Relaxed structures: CdSe/Zn0.625Cd0.375Se0.5Te0.5 on Zn0.125Cd0.875Se(001)

Each layer is strained to the substrate's lattice, and an alloy is one quasirandom cell.

A superlattice of the two layers (Cd35Se36Te12Zn13), relaxed in r2SCAN:
96
Lattice="8.5659 0 0 0 8.5659 0 0 0 36.5684" pbc="T T T"
Cd 4.255 4.378 0.744
Cd 4.235 8.456 0.832
Cd 0.011 4.323 0.891
Cd 0.039 8.517 0.886
Se 6.377 4.318 2.341
Se 2.175 4.3 2.392
Se 2.155 8.537 2.445
Se 6.404 8.524 2.351
Cd 6.398 2.14 3.855
Cd 2.154 2.153 3.925
Cd 6.415 6.419 3.941
Cd 2.141 6.401 3.979
Se 8.54 2.144 5.419
Se 4.297 2.142 5.459
Se 4.29 6.42 5.496
Se 8.55 6.418 5.483
Cd 4.281 0.009 7.011
Cd 8.558 0.018 6.992
Cd 4.282 4.27 7.016
Cd 8.556 4.261 6.999
Se 2.132 0.002 8.542
Se 6.423 0.002 8.545
Se 2.131 4.281 8.543
Se 6.425 4.282 8.547
Cd 2.138 2.142 10.086
Cd 6.42 2.143 10.08
Cd 2.139 6.425 10.089
Cd 6.418 6.424 10.083
Se 8.557 2.137 11.614
Se 4.283 2.159 11.619
Se 4.284 6.41 11.636
Se 8.556 6.43 11.625
Cd 4.304 0.011 13.14
Cd 8.551 4.278 13.146
Cd 8.537 0.006 13.166
Cd 4.292 4.274 13.2
Se 2.148 0.019 14.648
Se 6.41 0.034 14.728
Se 2.114 4.263 14.694
Se 6.447 4.252 14.737
Cd 2.101 2.117 16.232
Cd 2.129 6.445 16.167
Cd 6.432 6.428 16.225
Cd 6.454 2.141 16.339
Se 4.255 6.333 17.711
Se 0.023 6.56 17.747
Se 4.232 2.244 17.787
Se 0.044 1.999 17.878
Zn 4.19 4.318 19.097
Cd 0.118 4.331 19.176
Zn 0.04 8.5 19.247
Cd 4.252 8.545 19.177
Te 6.302 4.309 20.601
Se 6.516 8.517 20.557
Se 2.302 4.434 20.659
Se 2.064 8.428 20.682
Cd 2.186 2.158 22.019
Zn 2.248 6.424 22.142
Cd 6.388 2.019 22.158
Cd 6.315 6.525 22.283
Te 0.134 6.373 23.705
Te 0.043 2.207 23.787
Se 4.131 6.471 23.782
Te 4.238 2.103 23.898
Zn 4.255 4.422 25.195
Zn 0.022 4.313 25.289
Zn 4.15 8.433 25.294
Cd 0.116 8.549 25.444
Te 6.404 4.342 26.749
Te 2.162 4.316 26.783
Te 6.271 8.544 26.849
Se 2.305 8.537 26.902
Zn 2.263 2.078 28.189
Zn 6.302 2.189 28.274
Zn 2.174 6.496 28.268
Zn 6.416 6.42 28.358
Te 0.039 2.018 29.613
Se 4.256 6.332 29.608
Se 0.042 6.557 29.559
Se 4.239 2.246 29.65
Zn 4.169 4.318 31.002
Cd 0.151 4.402 31.07
Zn 0.037 8.431 31.147
Cd 4.267 8.549 31.067
Te 6.317 4.311 32.474
Se 6.524 8.485 32.46
Se 2.299 4.426 32.597
Se 2.069 8.408 32.57
Cd 2.143 2.127 33.931
Cd 6.456 2.021 34.023
Zn 2.248 6.43 34.068
Cd 6.311 6.494 34.196
Te 0.127 6.415 35.632
Te 4.272 2.095 35.725
Se 4.132 6.456 35.659
Te 0.04 2.138 35.752
